Relaxed structures: Pm-3m VIr3(111) on P6222 NbSi2(0001)

3 cells of VIr3(111) on 4 of NbSi2(0001), with [11-2] along [11-20]; the film is strained by +2.8% and +2.8% in the plane and −0.9% along its normal. The learned potential PET-MAD placed the film on the substrate, for up to three pairs of terminations. DFT then relaxed up to 6 Å on each side of the interface, with the rest of the substrate held and the rest of the film rigid, and the same atoms of each slab alone.

The interface (54 Ir, 24 Nb, 48 Si and 18 V atoms), relaxed in r2SCAN+rVV10:
144
Lattice="9.5691 0 0 -4.7846 8.2871 0 0 0 38.4" pbc="T T F"
Nb 2.393 0.003 7.336
Nb 7.178 0.003 7.336
Si -0.061 1.371 7.276
Si 4.723 1.371 7.276
Si 2.446 2.779 7.274
Si 7.231 2.779 7.274
Nb 0.001 4.147 7.336
Nb 4.786 4.147 7.336
Si -2.454 5.514 7.276
Si 2.331 5.514 7.276
Si 0.054 6.922 7.274
Si 4.839 6.922 7.274
Si 3.638 0.658 9.457
Si 8.423 0.658 9.457
Nb 1.192 2.074 9.472
Nb 5.977 2.074 9.472
Si -1.254 3.492 9.453
Si 3.531 3.492 9.453
Si 1.246 4.801 9.457
Si 6.031 4.801 9.457
Nb -1.2 6.218 9.472
Nb 3.585 6.218 9.472
Si -3.646 7.636 9.453
Si 1.138 7.636 9.453
Si 1.147 0.657 11.64
Si 5.932 0.657 11.64
Nb -1.196 2.074 11.639
Nb 3.589 2.074 11.639
Si 1.248 3.491 11.643
Si 6.032 3.491 11.643
Si -1.245 4.801 11.64
Si 3.54 4.801 11.64
Nb -3.588 6.218 11.639
Nb 1.196 6.218 11.639
Si -1.144 7.635 11.643
Si 3.64 7.635 11.643
Nb 2.393 0.004 13.831
Nb 7.178 0.004 13.833
Si -0.001 1.325 13.842
Si 4.79 1.328 13.846
Si 2.391 2.827 13.838
Nb 0.002 4.148 13.834
Nb 4.787 4.147 13.829
Si -2.39 5.471 13.838
Si 0.002 6.969 13.842
Si 4.783 6.968 13.849
Si 7.181 2.822 13.854
Si 2.393 5.471 13.854
Si 3.646 0.647 16.015
Si 8.429 0.659 16.027
Nb 1.204 2.082 16.041
Si -1.248 3.509 16.04
Si 3.527 3.515 16.021
Si 1.249 4.789 16.04
Si 6.051 4.785 16.024
Nb -1.202 6.216 16.045
Si 1.143 7.644 16.024
Si -3.644 7.652 16.027
Nb 5.98 2.069 16.065
Nb 3.589 6.232 16.07
Nb -1.18 2.089 18.178
Nb 3.609 2.082 18.16
Nb 1.204 6.22 18.178
Nb 5.972 6.212 18.171
Si -1.081 7.606 18.244
Si 5.859 0.644 18.303
Si 1.1 0.704 18.256
Si 1.276 3.42 18.3
Si 6.001 3.486 18.282
Si 3.593 4.829 18.285
Si -1.261 4.862 18.314
Si 3.707 7.651 18.309
Ir 2.412 0.007 20.129
Ir 7.18 0.02 20.184
Ir 0.03 4.153 20.195
Ir 7.131 2.839 20.432
V 4.775 4.119 20.418
Ir 2.486 5.51 20.431
Ir 4.795 1.422 20.465
Ir 2.439 2.779 20.463
Ir -2.367 5.525 20.454
Ir 4.774 6.928 20.457
V 0.014 1.361 20.556
V -0.004 6.933 20.556
Ir 0.836 0.014 22.546
V 3.166 1.357 22.533
Ir 7.957 1.383 22.525
Ir 0.757 2.773 22.542
V -1.617 4.099 22.547
Ir 0.795 5.516 22.521
Ir -1.605 6.948 22.537
V 3.156 6.861 22.533
Ir 5.577 2.745 22.599
Ir 3.184 4.141 22.601
Ir 5.584 5.54 22.588
Ir 0.83 8.261 22.556
Ir 1.586 1.388 24.729
Ir -0.813 2.748 24.722
Ir 3.979 2.749 24.742
Ir 6.381 4.139 24.733
Ir -0.811 5.529 24.717
Ir 3.983 5.522 24.74
Ir 1.592 6.883 24.724
Ir -0.788 8.278 24.73
Ir 3.993 8.28 24.719
V 6.38 1.388 24.813
V 1.606 4.141 24.812
V -3.189 6.897 24.801
V 0.001 1.369 26.84
V 4.786 4.132 26.84
V 0.001 6.894 26.84
Ir 4.784 1.373 26.902
Ir 7.168 2.748 26.901
Ir 2.38 2.759 26.901
Ir 0 4.135 26.902
Ir -2.405 5.522 26.901
Ir 2.384 5.51 26.901
Ir 4.784 6.898 26.902
Ir -2.401 8.272 26.901
Ir 2.38 8.284 26.901
Ir 7.973 1.37 29.084
Ir 0.79 2.745 29.082
Ir 5.573 2.756 29.083
Ir 3.188 4.133 29.084
Ir 0.788 5.519 29.083
Ir 5.575 5.507 29.082
Ir -1.596 6.895 29.084
Ir -3.996 8.281 29.083
Ir 0.79 8.27 29.082
V 3.176 1.371 29.165
V -1.609 4.133 29.165
V 3.176 6.896 29.165
V 6.376 1.369 31.108
V 1.591 4.131 31.108
V -3.193 6.893 31.108
Ir 3.957 0.032 31.181
Ir 1.644 1.37 31.182
Ir 3.961 2.705 31.182
Ir -0.828 2.795 31.181
Ir 6.428 4.132 31.182
Ir -0.824 5.468 31.182
Ir 3.957 5.557 31.181
Ir 1.644 6.894 31.182
Ir 3.961 8.23 31.182

The strained slab of Pm-3m VIr3(111) alone (54 Ir and 18 V atoms), relaxed in r2SCAN+rVV10:
72
Lattice="9.5691 0 0 -4.7846 8.2871 0 0 0 24" pbc="T T F"
Ir 4.746 1.402 6.645
Ir 2.436 2.737 6.645
Ir -0.039 4.165 6.645
Ir -2.348 5.499 6.645
Ir 4.746 6.927 6.645
Ir 2.436 8.261 6.645
Ir 2.441 0.077 6.663
V 0.013 1.398 6.711
Ir 7.225 2.84 6.663
V 4.797 4.161 6.711
Ir 2.441 5.602 6.663
V 0.013 6.923 6.711
V 3.232 1.443 8.648
V -1.553 4.206 8.648
V 3.232 6.968 8.648
Ir 0.792 0.022 8.74
Ir 5.589 0.007 8.744
Ir 8.002 1.385 8.74
Ir 0.805 2.769 8.744
Ir 5.577 2.784 8.74
Ir 3.217 4.147 8.74
Ir 0.792 5.546 8.74
Ir 5.589 5.532 8.744
Ir -1.568 6.91 8.74
Ir 3.995 0.003 10.92
Ir 8.785 0.017 10.925
Ir 1.6 1.385 10.919
Ir -0.789 2.766 10.92
Ir 4 2.78 10.925
Ir 6.384 4.148 10.919
Ir -0.784 5.542 10.925
Ir 3.995 5.528 10.92
Ir 1.6 6.91 10.919
V 6.397 1.412 10.984
V 1.613 4.175 10.984
V -3.172 6.937 10.984
V 0.017 1.391 13.026
V 4.801 4.154 13.026
V 0.017 6.916 13.026
Ir 2.4 0.007 13.087
Ir 7.18 0.019 13.086
Ir 4.8 1.395 13.087
Ir 2.395 2.781 13.086
Ir 7.184 2.77 13.087
Ir 0.016 4.157 13.087
Ir -2.389 5.544 13.086
Ir 2.4 5.532 13.087
Ir 4.8 6.92 13.087
Ir 0.804 0.016 15.269
Ir 5.59 0.004 15.268
Ir 7.989 1.392 15.27
Ir 0.806 2.767 15.268
Ir 5.589 2.779 15.269
Ir 3.204 4.155 15.27
Ir 0.804 5.541 15.269
Ir 5.59 5.529 15.268
Ir -1.581 6.917 15.27
V 3.191 1.393 15.351
V -1.593 4.156 15.351
V 3.191 6.918 15.351
V 6.392 1.391 17.294
V 1.607 4.153 17.294
V -3.177 6.915 17.294
Ir 3.972 0.054 17.366
Ir 1.659 1.392 17.367
Ir 3.977 2.727 17.368
Ir -0.812 2.817 17.366
Ir 6.444 4.154 17.367
Ir -0.808 5.49 17.368
Ir 3.973 5.579 17.366
Ir 1.659 6.916 17.367
Ir 3.977 8.252 17.368
